Relaxed structures: F-43m AlP(110) on Fd-3m La2Hf2O7(110)

4 cells of AlP(110) on 1 of La2Hf2O7(110), with [1-10] along [1-10]; the film is strained by −1.8% and −1.8% in the plane and +1.1% along its normal. The learned potential PET-MAD placed the film on the substrate, for up to three pairs of terminations. DFT then relaxed up to 6 Å on each side of the interface, with the rest of the substrate held and the rest of the film rigid, and the same atoms of each slab alone.

The strained slab of F-43m AlP(110) alone (40 Al and 40 P atoms), relaxed in r2SCAN+rVV10:
80
Lattice="7.5917 0 0 0 10.7363 0 0 0 32" pbc="T T F"
P 0.014 0.685 6.997
P 3.809 0.685 6.997
P 0.014 6.053 6.997
P 3.81 6.053 6.997
Al 1.911 1.815 7.622
Al 5.707 1.815 7.622
Al 1.912 7.183 7.622
Al 5.708 7.183 7.622
Al 0.014 4.909 9.064
Al 3.81 4.909 9.064
Al 0.014 10.278 9.064
Al 3.81 10.278 9.064
P 1.912 3.534 9.179
P 5.708 3.534 9.179
P 1.912 8.902 9.179
P 5.708 8.902 9.179
P 0.014 0.817 11.088
P 3.81 0.817 11.088
Al 1.912 2.198 11.136
Al 5.708 2.198 11.136
P 0.014 6.185 11.088
P 3.81 6.185 11.088
Al 1.912 7.566 11.136
Al 5.708 7.566 11.136
P 1.913 3.529 13.071
P 5.709 3.529 13.071
Al 0.013 4.895 13.07
Al 3.809 4.895 13.07
P 1.913 8.897 13.071
P 5.709 8.897 13.071
Al 0.013 10.263 13.07
Al 3.809 10.263 13.07
P 0.015 0.845 15.025
P 3.811 0.845 15.025
Al 1.911 2.211 15.024
Al 5.707 2.211 15.024
P 0.015 6.213 15.025
P 3.811 6.213 15.025
Al 1.911 7.579 15.024
Al 5.707 7.579 15.024
P 1.913 3.529 16.979
P 5.709 3.529 16.979
Al 0.013 4.895 16.978
Al 3.809 4.895 16.978
P 1.913 8.897 16.979
P 5.709 8.897 16.979
Al 0.013 10.263 16.978
Al 3.809 10.263 16.978
P 0.015 0.845 18.933
P 3.811 0.845 18.933
Al 1.911 2.211 18.932
Al 5.707 2.211 18.932
P 0.015 6.213 18.933
P 3.811 6.213 18.933
Al 1.911 7.579 18.932
Al 5.707 7.579 18.932
P 1.914 3.502 20.904
P 5.71 3.502 20.904
Al 0.016 4.874 20.856
Al 3.812 4.874 20.856
P 1.914 8.87 20.904
P 5.71 8.87 20.904
Al 0.016 10.242 20.856
Al 3.812 10.242 20.856
P 0.018 0.842 22.808
P 3.814 0.842 22.808
P 0.018 6.211 22.808
P 3.814 6.211 22.808
Al 1.916 2.21 22.918
Al 5.712 2.21 22.918
Al 1.916 7.578 22.918
Al 5.712 7.578 22.918
Al 0.014 4.481 24.351
Al 3.81 4.481 24.351
Al 0.014 9.85 24.351
Al 3.81 9.85 24.351
P 1.913 3.366 24.978
P 5.709 3.366 24.978
P 1.913 8.734 24.978
P 5.709 8.734 24.978
